Relaxed structures: amorphous SiO2/HfO2 with an oxide layer of 50% Ba and 50% Na

Each slab has the added oxide between SiO2 below and HfO2 above. Learned potentials melted, quenched and relaxed it. DFT then relaxed only its middle, for up to 12 steps.

A slab (Ba4Hf24Na4O102Si24), relaxed in r2SCAN:
158
Lattice="10.5 0 0 0 10.5 0 0 0 29" pbc="T T F"
O 0.8 4.905 5.232
O 2.121 7.28 5.215
O 3.674 9.359 5.521
O 4.831 1.484 5.625
O 0.813 2.128 5.577
O 10.127 7.461 5.587
O 3.021 3.514 5.692
Si 0.868 6.426 5.799
O 6.137 9.443 5.856
Si 1.425 3.586 5.98
O 0.05 10.174 5.99
Si 4.831 10.38 6.099
Si 3.241 7.932 6.187
Si 4.372 2.923 6.381
O 5.405 4.219 6.365
O 4.287 6.705 6.372
Si 9.913 8.779 6.54
O 6.742 6.724 6.608
Si 0.687 0.964 6.727
O 8.355 8.876 6.77
Si 6.857 8.357 6.852
Si 5.452 5.758 6.979
O 1.055 6.288 7.418
O 2.126 0.716 7.469
O 1.073 3.748 7.555
O 2.691 8.242 7.705
O 4.603 10.493 7.692
O 4.023 2.496 7.924
O 10.264 1.556 7.95
O 0.096 8.623 8.002
Si 3.498 0.993 8.322
Si 1.317 7.613 8.308
O 6.269 8.581 8.338
O 5.309 5.519 8.585
Si 0.381 2.865 8.71
O 9.576 3.65 9.345
O 1.263 7.191 9.83
O 3.6 0.839 9.874
O 1.399 2.47 9.877
Si 6.209 8.617 9.993
O 7.134 4.482 10.127
Si 5.892 5.561 10.094
Ba 9.678 9.926 10.275
O 6.48 7.021 10.414
O 4.751 9.127 10.421
Si 8.391 3.566 10.461
O 7.465 9.303 10.705
O 8.119 1.952 10.817
O 2.314 9.24 10.933
Si 3.633 10.245 11.101
O 4.791 5.259 11.236
Si 1.689 7.798 11.298
Si 1.472 2.129 11.49
O 10.454 1.566 11.819
O 2.349 0.896 11.909
O 2.848 6.907 11.947
O 8.959 3.801 12.026
Si 9.004 2.155 12.234
O 0.371 8.018 12.173
O 1.72 3.487 12.326
O 4.527 0.012 12.46
Si 4.178 6.132 12.508
O 4.088 2.666 12.945
Na 1.282 9.885 13.238
O 5.226 6.976 13.333
Ba 7.712 7.453 13.288
Si 4.644 1.254 13.504
Si 2.888 3.59 13.494
O 3.406 5.124 13.547
O 8.695 1.33 13.553
O 6.22 1.549 13.663
Na 1.454 6.422 14.066
Si 7.424 1.08 14.606
O 3.959 0.926 14.926
O 2.29 3.253 14.93
O 7.248 10.023 14.994
O 2.399 8.267 15.253
O 0.888 10.324 15.307
O 7.524 5.595 15.39
O 8.988 8.304 15.359
O 5.11 3.676 15.707
O 7.722 2.074 15.824
O 0.146 6.481 15.866
Hf 2.791 10.167 16.055
Na 10.402 1.652 16.249
Ba 4.682 6.941 16.154
Hf 0.432 8.529 16.169
Hf 6.998 3.92 16.27
Si 7.914 9.246 16.369
Hf 3.467 2.91 16.564
Hf 8.9 6.397 16.813
O 7.244 7.812 16.936
O 9.207 10.189 16.963
O 2.299 1.358 17.112
O 4.431 9.523 17.092
O 8.975 4.285 17.227
O 6.947 10.188 17.53
O 2.739 4.342 17.696
O 1.852 9.109 17.697
O 9.891 7.996 17.819
O 6.283 4.378 18.055
O 4.619 1.989 18.257
Hf 5.247 0.09 18.498
Hf 8.465 0.353 18.761
O 9.685 1.975 18.785
O 3.765 6.833 18.939
O 8.952 6.061 19.071
Hf 9.443 3.996 19.169
O 6.798 1.279 19.443
Hf 2.625 5.227 19.429
Hf 2.555 8.402 19.412
Ba 1.681 1.463 19.603
Hf 5.937 3.134 19.55
O 1.25 6.796 19.647
Hf 9.879 7.723 19.73
Na 6.168 6.639 19.752
O 0.852 4.141 19.978
O 8.348 9.275 19.963
O 4.139 9.681 19.965
O 4.282 4.206 20.143
O 7.742 3.924 20.166
O 0.821 9.358 20.153
O 2.588 2.802 21.755
O 6.085 2.804 21.756
O 9.587 2.799 21.759
O 9.586 8.048 21.769
O 2.587 8.05 21.77
O 6.086 8.052 21.771
O 2.588 0.076 21.958
O 6.09 0.077 21.96
O 9.588 0.071 21.963
O 2.587 5.329 21.955
O 6.093 5.328 21.96
O 9.59 5.326 21.956
Hf 0.838 4.214 22.24
Hf 4.338 4.216 22.24
Hf 7.84 4.214 22.244
Hf 0.839 9.462 22.254
Hf 4.338 9.464 22.254
Hf 7.837 9.462 22.256
Hf 9.589 1.548 23.342
Hf 2.589 1.553 23.34
Hf 6.089 1.552 23.341
Hf 2.589 6.795 23.35
Hf 9.59 6.795 23.35
Hf 6.09 6.797 23.351
O 0.841 2.843 23.711
O 4.335 2.844 23.711
O 7.834 2.841 23.713
O 0.839 8.09 23.726
O 4.337 8.09 23.726
O 7.834 8.088 23.727
O 0.839 0.404 23.772
O 4.339 0.405 23.771
O 7.839 0.403 23.776
O 0.838 5.648 23.771
O 4.338 5.649 23.77
O 7.844 5.648 23.774

A slab (Ba4Hf24Na4O102Si24), relaxed in r2SCAN:
158
Lattice="10.5 0 0 0 10.5 0 0 0 29" pbc="T T F"
O 8.537 1.519 5.31
O 7.627 9.33 5.346
O 7.318 6.586 5.412
O 9.685 7.836 5.542
O 8.149 4.062 5.585
O 0.241 3.421 5.653
O 1.026 5.926 5.816
Si 7.677 0.293 6.041
Si 9.214 2.897 5.969
O 5.529 4.662 5.957
Si 8.112 7.9 5.976
Si 7.079 5.138 6.146
O 2.837 4.144 6.204
Si 0.442 7.311 6.395
O 6.146 0.677 6.474
Si 1.261 4.443 6.454
O 1.574 8.473 6.661
Si 4.309 4.074 6.883
O 4.557 2.524 7.195
O 8.451 0.153 7.459
O 9.367 2.627 7.567
O 7.882 7.853 7.597
O 7.405 5.312 7.738
Si 5.653 1.527 7.793
O 10.353 6.924 7.846
O 3.285 7.091 7.958
Si 2.449 8.462 8.044
O 0.984 4.418 8.074
Si 8.473 1.536 8.327
O 4.376 4.827 8.317
O 7.002 2.208 8.397
O 3.362 9.729 8.392
Si 7.291 6.694 8.586
O 5.745 7.101 8.735
Si 4.351 6.326 8.893
O 5.147 0.795 9.16
Si 0.027 7.591 9.316
O 1.448 8.407 9.307
Si 0.408 4.713 9.601
O 8.916 1.009 9.796
O 9.582 8.806 9.848
Si 4.09 10.212 9.75
O 9.401 4.259 9.918
O 8.208 6.472 9.862
O 0.441 6.286 10.204
O 6.6 4.527 10.547
O 3.967 6.496 10.467
O 4.837 9.022 10.513
O 1.476 4.003 10.587
Si 9.592 10.244 10.589
O 3.129 0.388 10.837
Na 6.793 2.27 10.781
Si 8.122 4.931 10.827
O 0.574 0.216 10.99
Si 4.614 7.701 11.441
Si 1.883 0.652 11.832
Na 4.722 4.736 11.761
O 6.096 7.264 11.897
O 8.69 9.986 11.915
O 8.31 3.444 12.013
O 2.07 2.188 12.237
Si 1.683 3.75 12.189
O 8.414 5.899 12.209
O 3.634 7.869 12.677
O 2.688 4.754 12.896
Si 7.057 6.411 12.924
Ba 1.198 7.107 12.885
O 6.801 1.037 13.03
O 0.268 3.971 12.998
Si 8.34 0.474 13.135
O 9.554 1.547 13.236
Si 9.33 3.221 13.22
O 1.838 10.346 13.244
O 6.102 5.318 13.634
Na 6.643 3.247 13.922
O 7.471 7.495 14.061
O 4.031 0.212 14.546
O 8.216 10.241 14.588
Si 2.416 0.409 14.721
O 8.837 3.498 14.71
Hf 5.959 0.199 14.753
Ba 4.663 6.988 14.943
O 10.258 8.044 15.046
O 1.846 1.847 15.126
O 2.196 6.832 15.597
Hf 8.384 8.321 15.579
O 1.846 9.873 15.85
O 6.133 1.677 15.906
Ba 1.535 4.269 16.037
O 6.273 9.104 15.977
Ba 9.953 1.305 16.107
Na 7.897 4.526 16.378
Hf 1.133 8.139 16.496
O 8.2 6.769 16.792
O 9.291 9.449 17.326
O 9.833 3.451 17.525
O 5.256 6.971 17.534
O 4.033 2.977 17.607
O 0.239 6.641 17.685
O 4.269 10.32 17.716
Hf 5.605 1.728 17.888
Hf 5.716 8.929 17.971
O 7.145 2.849 18.227
O 6.889 0.077 18.402
O 2.034 8.395 18.599
Hf 8.868 6.738 18.652
O 2.149 4.815 18.824
O 7.529 5.254 19.033
O 2.053 1.334 19.067
Hf 8.825 3.329 19.11
O 7.309 8.068 19.091
Hf 8.638 9.941 19.149
Hf 3.108 3.061 19.301
Hf 5.823 6.241 19.257
Hf 1.335 6.49 19.318
Hf 3.035 10.144 19.268
O 9.331 1.325 19.583
O 4.537 1.444 19.73
O 4.634 4.781 19.744
O 10.006 5.184 19.722
O 9.854 8.273 19.736
O 4.624 8.457 19.697
O 0.88 3.121 21.347
O 6.127 3.126 21.326
O 6.125 6.63 21.329
O 0.879 10.128 21.349
O 6.125 10.137 21.325
O 0.878 6.626 21.35
O 3.598 3.128 21.53
O 8.852 3.123 21.535
O 3.596 6.63 21.527
O 8.853 6.627 21.537
O 3.596 10.129 21.528
O 8.852 10.126 21.532
Hf 4.715 1.379 21.809
Hf 9.97 1.375 21.829
Hf 4.714 4.879 21.81
Hf 9.967 4.875 21.832
Hf 4.713 8.381 21.808
Hf 9.968 8.377 21.831
Hf 2.134 3.125 22.929
Hf 7.375 3.124 22.915
Hf 2.135 6.627 22.93
Hf 7.376 6.628 22.916
Hf 2.135 10.127 22.93
Hf 7.376 10.128 22.914
O 0.839 1.379 23.306
O 3.284 1.376 23.347
O 6.083 1.383 23.286
O 8.525 1.374 23.348
O 0.838 4.876 23.306
O 3.282 4.879 23.344
O 6.082 4.881 23.283
O 8.522 4.874 23.347
O 0.839 8.378 23.306
O 3.283 8.377 23.346
O 6.083 8.386 23.279
O 8.523 8.378 23.349

A slab (Ba4Hf24Na4O102Si24), relaxed in r2SCAN:
158
Lattice="10.5 0 0 0 10.5 0 0 0 29" pbc="T T F"
O 0.289 7.352 5.294
O 8.168 8.371 5.292
O 5.524 9.154 5.423
O 7.539 0.433 5.452
O 8.546 5.795 5.501
O 2.95 8.216 5.498
O 7.878 3.098 5.827
Si 9.219 7.242 5.826
Si 7.068 9.426 5.894
O 3.415 0.221 6.154
O 9.895 1.526 6.221
O 10.325 4.081 6.199
Si 1.636 7.568 6.22
Si 4.06 9.236 6.153
Si 8.265 1.59 6.329
O 1.94 2.366 6.347
Si 8.732 4.411 6.32
Si 0.412 2.685 6.763
O 2.099 6.208 6.993
Si 2.875 1.327 7.198
O 9.375 7.399 7.444
O 1.203 8.597 7.41
O 7.112 9.356 7.526
O 4.313 8.902 7.704
O 4.19 2.051 7.844
O 7.849 1.303 7.908
O 8.316 4.594 7.864
Si 10.303 8.498 8.207
O 9.588 9.929 8.158
O 1.874 0.763 8.388
O 0.317 2.795 8.392
O 5.764 4.244 8.393
O 3.12 4.274 8.418
Si 2.657 5.803 8.467
Si 8.041 10.284 8.493
Si 4.426 3.384 8.746
O 3.954 6.67 8.923
Si 7.215 4.435 9.018
Si 4.374 8.217 9.165
Si 0.97 1.714 9.375
O 1.456 5.864 9.499
O 0.025 8.041 9.756
O 7.085 5.774 9.911
O 3.278 9.028 10.045
O 7.637 10.208 10.044
O 7.522 3.208 10.067
O 5.776 8.359 10.063
O 4.522 3.134 10.346
O 10.346 1.028 10.385
O 1.939 2.485 10.428
O 9.564 5.667 10.466
Si 0.405 6.584 10.475
Si 6.456 9.585 10.962
O 5.163 0.064 11.147
Si 8.109 5.962 11.155
Si 3.786 9.729 11.43
Si 7.486 3.218 11.684
O 2.619 0.33 11.799
Si 9.91 1.304 11.944
Si 2.217 1.883 11.896
Si 4.636 3.53 11.918
O 0.993 6.667 11.961
O 7.887 7.201 12.072
O 8.646 2.234 12.229
O 7.886 4.686 12.221
O 6.062 2.831 12.348
O 4.462 5.009 12.424
O 7.059 9.507 12.489
O 3.803 8.674 12.593
O 0.764 1.914 12.68
O 3.351 2.727 12.659
O 9.496 10.472 12.75
Ba 1.17 8.859 13.049
Ba 5.585 7.113 13.494
Si 8.282 9.691 13.594
Ba 2.073 5.204 13.835
Na 8.766 6.027 13.996
O 9.168 8.415 14.125
O 7.635 10.391 14.914
O 3.525 6.793 15.154
O 0.218 6.252 15.37
O 4.737 9.543 15.38
O 1.288 8.962 15.567
O 7.489 4.901 15.657
Ba 7.928 2.391 16.003
Hf 10.009 7.991 16.004
Hf 3.228 8.438 16.205
O 7.784 7.781 16.359
Na 3.847 1.003 16.482
Hf 6.439 9.434 16.529
Na 4.337 5.828 17.097
O 6.007 0.902 17.246
Hf 7.873 5.82 17.299
O 5.052 8.172 17.419
O 2.11 1.869 17.566
O 9.906 9.295 17.643
O 9.758 1.606 17.663
O 2.687 9.84 17.745
O 9.819 6.679 17.779
O 2.418 7.279 17.801
Hf 0.848 0.307 18.139
O 2.871 4.557 18.236
Hf 1.183 5.721 18.247
O 8.32 4.056 18.276
O 6.207 5.978 18.276
O 7.037 9.465 18.592
Hf 5.953 0.622 19.243
Hf 2.466 2.871 19.19
O 0.559 4.042 19.156
Hf 9.452 2.736 19.254
Hf 5.976 7.804 19.279
Hf 9.742 8.14 19.337
Hf 2.862 8.582 19.409
O 4.328 1.907 19.678
Na 6.135 4.181 19.652
O 0.926 9.419 19.661
O 4.636 9.596 19.669
O 0.812 1.561 19.799
O 7.715 1.61 19.827
O 0.807 6.843 19.847
O 7.952 7.186 19.802
O 4.203 7.013 19.9
O 2.567 2.946 21.483
O 6.063 2.943 21.481
O 9.566 2.941 21.481
O 2.559 8.194 21.477
O 6.066 8.191 21.479
O 9.569 8.191 21.479
O 2.566 0.42 21.674
O 6.066 0.416 21.671
O 9.566 0.415 21.67
O 2.565 5.668 21.672
O 6.066 5.666 21.673
O 9.566 5.663 21.668
Hf 0.817 1.536 21.964
Hf 4.317 1.536 21.965
Hf 7.816 1.533 21.963
Hf 0.815 6.785 21.961
Hf 4.316 6.783 21.96
Hf 7.817 6.783 21.961
Hf 2.565 4.2 23.066
Hf 6.066 4.198 23.064
Hf 9.566 4.199 23.063
Hf 2.564 9.448 23.061
Hf 6.065 9.448 23.061
Hf 9.566 9.448 23.062
O 0.816 2.908 23.437
O 4.316 2.909 23.438
O 7.815 2.907 23.433
O 0.815 8.157 23.435
O 4.312 8.158 23.428
O 7.817 8.157 23.431
O 0.815 0.099 23.491
O 4.316 0.098 23.491
O 7.815 0.098 23.49
O 0.814 5.35 23.49
O 7.817 5.349 23.491
O 4.315 5.35 23.491

A slab (Ba4Hf24Na4O102Si24), relaxed in r2SCAN:
158
Lattice="10.5 0 0 0 10.5 0 0 0 29" pbc="T T F"
O 8.62 4.161 5.212
O 5.714 4.137 5.405
O 0.747 5.16 5.37
O 2.702 7.331 5.498
O 5.277 7.773 5.684
O 3.892 2.138 5.832
O 7.341 6.293 5.822
Si 7.195 4.681 5.883
Si 10.064 4.243 6.032
O 3.81 9.864 6.01
O 3.202 4.806 6.121
Si 2.022 5.938 6.087
Si 4.367 3.67 6.255
Si 3.845 8.242 6.252
O 0.061 2.708 6.381
Si 6.628 7.547 6.538
O 7.486 8.92 6.47
O 9.301 0.423 6.651
Si 3.911 0.792 6.79
Si 8.727 9.537 7.302
O 7.202 4.192 7.421
O 9.757 8.275 7.384
Si 9.943 1.676 7.505
O 9.688 4.899 7.483
O 1.394 6.51 7.47
O 2.667 0.768 7.801
O 5.21 1.019 7.786
O 4.679 3.568 7.844
O 3.847 7.892 7.856
O 6.277 7.185 8.105
Si 0.535 7.675 8.19
Si 8.517 4.153 8.34
O 1.433 8.998 8.434
O 8.979 2.593 8.457
O 0.371 0.977 8.637
Si 1.675 0.043 8.838
Si 5.148 2.332 8.773
O 8.257 10.079 8.752
Si 4.896 7.31 8.963
O 6.555 2.669 9.553
O 0.031 6.983 9.598
O 8.433 5.098 9.668
O 4.411 5.945 9.723
O 4.078 2.166 9.955
O 5.142 8.256 10.207
Si 10.098 5.624 10.342
O 1.947 0.308 10.377
O 0.464 4.356 10.418
Si 8.1 10.173 10.389
O 6.471 10.314 10.607
Na 0.143 2.144 10.688
O 8.38 1.258 10.922
Si 7.104 2.252 11.059
O 8.966 9.145 11.159
Si 7.808 5.114 11.296
Si 4.721 5.66 11.317
O 6.38 5.761 11.418
Si 5.41 9.351 11.365
Si 4.268 2.558 11.524
O 3.995 10.038 11.609
O 7.848 3.577 11.703
O 4.222 4.165 11.686
O 9.155 5.94 11.705
Si 2.603 0.276 11.909
O 5.772 2.078 11.976
O 3.002 1.87 12.255
O 4.076 6.67 12.359
O 6.018 8.835 12.753
O 1.506 10.193 12.847
Ba 0.018 8.074 12.935
O 1.998 6.728 13.995
Si 3.589 6.822 13.959
Si 5.429 9.335 14.243
O 4.88 0.306 14.251
Na 0.018 0.35 14.336
O 4.22 8.216 14.54
Ba 1.573 4.019 14.58
O 4.249 5.594 14.809
O 9.754 8.88 15.122
O 6.586 9.136 15.37
O 8.642 0.986 15.634
O 9.764 3.945 15.598
O 1.09 1.606 15.67
Ba 6.022 1.943 15.85
O 3.393 3.128 16.164
Hf 8.338 9.528 16.266
Hf 9.828 2.349 16.595
Na 0.551 7.816 16.616
Hf 4.066 5.035 16.737
Na 4.063 8.882 16.861
Hf 2.514 1.512 17.145
O 2.213 5.548 17.289
O 4.438 0.672 17.375
O 5.471 3.899 17.62
O 8.569 8.05 17.625
O 1.849 10.044 17.775
O 0.971 2.701 17.877
O 4.863 6.428 17.939
O 8.468 2.793 18.081
O 8.43 0.068 18.171
Ba 8.148 5.42 18.346
O 0.504 7.438 18.832
O 5.164 8.993 18.751
O 3.227 2.128 19.19
Hf 1.752 5.947 19.184
Hf 4.846 0.347 19.315
Hf 8.384 8.856 19.487
Hf 1.546 9.072 19.509
Hf 8.232 1.516 19.576
O 6.146 1.977 19.551
Hf 4.996 3.614 19.553
Hf 5.109 7.321 19.704
O 2.951 7.481 19.748
Hf 1.238 2.789 19.835
O 7.095 7.377 19.843
O 0.297 4.664 19.878
O 10.138 1.798 20.135
O 3.231 4.701 20.059
O 6.409 4.837 20.126
O 10.187 9.673 20.132
O 3.172 10.172 20.205
O 6.953 10.236 20.156
O 1.48 3.445 21.753
O 8.487 3.445 21.753
O 4.979 3.451 21.75
O 1.484 8.694 21.761
O 4.983 8.699 21.758
O 8.492 8.694 21.761
O 4.983 5.977 21.946
O 1.479 0.722 21.956
O 4.981 0.724 21.95
O 8.484 0.721 21.955
O 1.482 5.973 21.954
O 8.484 5.974 21.95
Hf 3.233 4.862 22.234
Hf 6.732 4.864 22.233
Hf 10.233 4.86 22.238
Hf 3.23 10.111 22.243
Hf 6.731 10.112 22.242
Hf 10.233 10.109 22.247
Hf 1.48 2.2 23.341
Hf 4.98 2.2 23.335
Hf 8.482 2.198 23.339
Hf 1.483 7.446 23.345
Hf 4.985 7.447 23.34
Hf 8.486 7.444 23.344
O 3.23 3.495 23.709
O 6.729 3.494 23.705
O 10.231 3.494 23.714
O 3.232 8.743 23.717
O 6.734 8.743 23.714
O 10.236 8.741 23.723
O 3.231 1.054 23.765
O 6.729 1.054 23.763
O 10.23 1.052 23.769
O 3.236 6.3 23.762
O 6.733 6.301 23.761
O 10.232 6.299 23.766

A slab (Ba4Hf24Na4O102Si24), relaxed in r2SCAN:
158
Lattice="10.5 0 0 0 10.5 0 0 0 29" pbc="T T F"
O 9.346 1.275 5.338
O 10.116 6.56 5.323
O 10.09 9.16 5.254
O 9.196 4.045 5.469
O 2.081 8.043 5.563
Si 0.441 7.893 5.835
O 7.469 5.895 6.004
Si 9.2 10.285 6.029
Si 9.087 5.543 6.115
O 7.614 9.796 6.126
O 4.703 9.292 6.153
O 5.853 1.203 6.32
Si 9.341 2.633 6.258
O 4.55 5.86 6.31
Si 3.198 8.731 6.635
Si 6.062 10.117 6.665
O 5.995 3.833 6.781
Si 6.083 5.442 6.777
O 8.076 2.392 7.238
O 0.166 2.857 7.161
O 2.293 9.936 7.229
Si 6.465 2.39 7.263
O 10.027 10.475 7.435
Si 3.392 6.002 7.511
O 0.282 7.858 7.476
O 1.754 5.787 7.578
O 9.614 5.577 7.691
O 3.493 7.612 7.788
Si 1.002 10.329 8.129
O 6.267 6.156 8.22
Si 0.398 6.431 8.287
O 6.15 9.936 8.282
O 3.85 4.76 8.481
O 1.461 1.271 8.71
Si 0.568 2.601 8.703
O 6.029 2.026 8.781
O 1.506 3.743 9.32
O 0.976 9.374 9.425
Si 6.159 0.603 9.479
O 9.704 2.377 9.559
Si 3.048 4.046 9.785
O 0.482 6.882 9.82
Ba 8.623 8.67 9.77
Si 6.165 6.15 9.851
O 7.685 0.627 10.087
O 4.634 6.56 10.178
O 6.641 4.67 10.309
O 3.786 2.765 10.415
O 4.966 0.368 10.496
Si 1.153 8.228 10.538
O 6.985 7.287 10.591
Si 8.815 1.688 10.728
O 2.73 5.126 10.987
O 9.255 5.092 11.039
O 2.581 7.805 11.097
Si 3.929 1.383 11.367
Si 7.87 4.481 11.395
Si 3.567 6.492 11.375
O 9.812 0.777 11.596
O 8.011 2.796 11.595
O 0.223 8.724 11.737
O 2.589 0.707 11.776
Na 0.605 4.712 12.111
O 8.344 9.359 12.453
Si 9.821 9.917 12.582
O 4.903 1.681 12.682
O 7.16 5.059 12.772
O 4.13 6.559 12.831
Na 2.187 9.348 13.04
Ba 6.291 8.109 13.067
Na 7.602 2.246 13.935
O 0.109 10.207 13.916
Si 4.62 1.268 14.249
O 1.171 4.3 14.317
Si 7.58 5.138 14.344
O 9.03 4.4 14.401
O 3.733 10.347 14.355
O 6.034 0.78 14.92
O 7.54 6.66 14.866
O 3.817 2.411 14.999
Ba 1.399 1.618 15.122
O 6.494 4.195 15.118
Ba 3.686 5.106 15.057
O 2.558 7.683 15.135
Si 10.423 4.673 15.258
O 10.342 6.236 15.713
O 5.329 7.813 15.67
Hf 3.813 9.071 15.867
O 8.017 2.101 16.209
O 10.407 3.585 16.48
Hf 1.169 7.441 16.534
Hf 6.961 7.358 16.787
Hf 6.674 0.599 16.872
O 7.665 9.217 17.026
O 2.12 9.425 16.979
Hf 6.61 3.774 17.107
O 7.674 5.526 17.306
O 2.045 5.972 17.407
O 4.882 9.922 17.442
O 4.962 4.841 17.476
Hf 9.419 2.247 17.641
O 0.57 1.067 17.801
O 5.824 2.075 17.812
O 8.201 0.745 18.354
O 5.669 7.418 18.42
O 0.712 7.974 18.501
O 8.245 3.502 18.607
O 8.37 7.44 18.728
Hf 1.292 10.001 18.79
Hf 8.301 9.375 19.129
Hf 4.697 5.77 19.221
Hf 8.353 5.527 19.267
Hf 4.665 9.033 19.256
Hf 1.548 6.262 19.38
O 3.361 7.432 19.445
O 10.266 5.202 19.731
O 2.989 4.884 19.838
O 3.028 10.105 19.77
Na 6.761 2.03 19.912
O 6.471 4.963 19.868
O 6.476 9.774 19.861
O 10.064 9.897 19.858
O 1.307 0.947 21.495
O 4.818 0.942 21.5
O 8.318 0.946 21.497
O 1.302 6.195 21.492
O 4.817 6.192 21.494
O 8.306 6.197 21.495
O 1.307 3.671 21.686
O 4.81 3.666 21.684
O 8.307 3.67 21.688
O 1.312 8.921 21.682
O 4.815 8.918 21.687
O 8.313 8.92 21.692
Hf 3.059 4.785 21.973
Hf 6.559 4.789 21.978
Hf 10.056 4.789 21.976
Hf 3.063 10.037 21.979
Hf 6.566 10.037 21.981
Hf 10.063 10.041 21.979
Hf 1.308 2.204 23.077
Hf 4.811 2.204 23.079
Hf 8.31 2.204 23.078
Hf 1.309 7.455 23.072
Hf 4.812 7.451 23.076
Hf 8.312 7.452 23.08
O 3.06 0.912 23.446
O 3.059 6.162 23.438
O 10.057 6.163 23.448
O 6.567 0.913 23.45
O 10.063 0.913 23.453
O 3.059 3.353 23.504
O 6.556 3.355 23.507
O 10.058 3.356 23.506
O 6.561 6.162 23.452
O 3.06 8.602 23.504
O 6.56 8.603 23.509
O 10.066 8.604 23.506

A slab (Ba4Hf24Na4O102Si24), relaxed in r2SCAN:
158
Lattice="10.5 0 0 0 10.5 0 0 0 29" pbc="T T F"
O 8.869 8.301 5.309
O 10.175 5.834 5.431
O 0.759 0.532 5.567
O 0.396 3.266 5.612
O 6.502 7.397 5.557
O 6.655 10.052 5.559
O 6.299 2.237 5.696
O 8.28 4 5.711
O 0.887 8.255 5.871
Si 10.03 7.358 5.997
Si 7.415 8.677 5.954
Si 9.808 4.388 6.105
O 5.803 4.938 6.109
Si 6.811 3.659 6.302
Si 0.844 1.93 6.417
Si 6.358 0.833 6.541
Si 0.954 9.727 6.553
Si 6.037 6.415 6.752
O 2.39 1.992 6.98
O 2.43 9.941 7.221
O 4.859 0.7 7.257
O 7.738 0.859 7.439
O 4.779 7.23 7.394
O 10.222 1.77 7.617
O 9.678 7.114 7.56
O 7.6 8.695 7.596
O 10.159 9.803 7.574
Si 3.263 0.778 7.691
O 9.866 4.404 7.72
O 6.827 3.411 7.899
O 7.197 6.24 7.91
Si 9.21 0.554 8.086
Si 8.287 7.394 8.329
O 2.878 5.903 8.461
O 4.265 3.652 8.718
Si 3.914 7.117 8.737
Si 5.827 3.185 9.144
O 1.481 3.703 9.051
O 3.164 8.492 9.138
Si 10.463 4.316 9.226
Si 2.922 4.438 9.219
O 3.26 0.691 9.29
O 8.796 0.539 9.619
O 6.089 1.619 9.559
O 8.292 7.658 9.915
O 9.319 3.464 10.036
O 4.642 6.66 10.149
Si 3.008 9.786 10.102
O 0.209 5.632 10.192
Si 7.314 0.801 10.298
O 6.601 3.992 10.395
O 6.827 9.827 10.677
O 1.513 10.018 10.73
O 3.223 4.561 10.81
Si 8.016 3.399 11.027
Si 7.724 8.543 11.202
O 4.053 9.661 11.3
Si 3.731 6.028 11.386
O 7.775 1.848 11.469
O 2.284 6.79 11.536
Si 0.821 6.059 11.671
O 9.001 9.3 11.933
O 0.356 1.593 12.149
Si 1.255 0.261 12.15
Na 6.683 5.7 12.205
O 6.97 7.79 12.348
O 8.417 4.13 12.399
O 10.404 7.158 12.407
O 0.892 4.763 12.66
O 4.505 5.791 12.734
Si 4.178 10.458 12.733
O 5.268 1.125 12.758
O 2.667 0.723 12.861
Hf 10.164 3.227 13.043
Si 9.934 8.572 13.063
O 0.679 9.649 13.203
Ba 4.176 3.266 13.654
O 4.428 9.431 13.909
Ba 7.028 10.073 14.089
O 9.309 8.37 14.501
O 10.091 2.705 14.811
Ba 4.329 7.169 14.991
O 5.758 4.005 15.419
Ba 1.441 0.756 15.484
Na 0.642 7.109 15.479
O 2.648 2.987 15.694
Na 8.024 6.928 15.806
O 6.271 8.52 15.923
O 2.352 8.429 16.067
Na 9.345 3.684 17.07
Hf 5.917 4.077 17.301
O 10.034 7.135 17.331
O 0.906 4.813 17.428
O 4.051 5.287 17.364
O 7.526 5.308 17.366
Hf 2.583 3.748 17.461
O 7.862 10.293 17.533
O 4.138 10.411 17.476
Hf 5.994 9.244 17.677
O 0.628 9.891 17.762
O 7.035 2.536 17.926
Hf 2.62 8.933 17.879
Hf 9.294 8.757 18.213
O 2.077 1.96 18.346
O 4.424 2.899 18.322
O 4.51 7.96 18.293
O 7.34 7.951 18.458
O 9.644 2.052 18.64
Hf 7.855 1.184 19.009
Hf 0.503 6.074 18.97
O 2.141 7.348 18.977
Hf 4.059 1.13 19.077
Hf 0.607 0.887 19.174
Hf 7.81 6.13 19.167
Hf 3.964 6.206 19.157
O 5.905 0.134 19.471
O 5.879 5.308 19.535
O 2.419 4.904 19.609
O 9.394 4.909 19.606
O 2.491 10.285 19.636
O 9.51 7.481 19.693
O 9.388 10.222 19.695
O 0.652 0.965 21.261
O 4.156 0.961 21.26
O 7.66 0.964 21.265
O 0.656 6.216 21.273
O 4.158 6.211 21.27
O 7.663 6.213 21.269
O 0.659 3.689 21.469
O 4.155 3.684 21.459
O 7.661 3.687 21.464
O 0.66 8.936 21.461
O 4.161 8.934 21.455
O 7.664 8.936 21.458
Hf 5.908 4.802 21.75
Hf 2.41 10.051 21.74
Hf 5.912 10.052 21.744
Hf 9.411 10.055 21.747
Hf 2.409 4.803 21.756
Hf 9.41 4.805 21.757
Hf 4.156 2.213 22.846
Hf 0.657 2.213 22.851
Hf 7.658 2.216 22.851
Hf 0.661 7.469 22.856
Hf 4.162 7.467 22.85
Hf 7.663 7.467 22.851
O 2.406 0.92 23.212
O 5.907 0.92 23.217
O 9.408 0.923 23.221
O 2.41 6.174 23.227
O 5.913 6.172 23.221
O 9.41 6.175 23.231
O 2.41 3.362 23.283
O 5.905 3.362 23.273
O 9.407 3.364 23.283
O 2.413 8.617 23.274
O 5.911 8.614 23.272
O 9.412 8.619 23.279
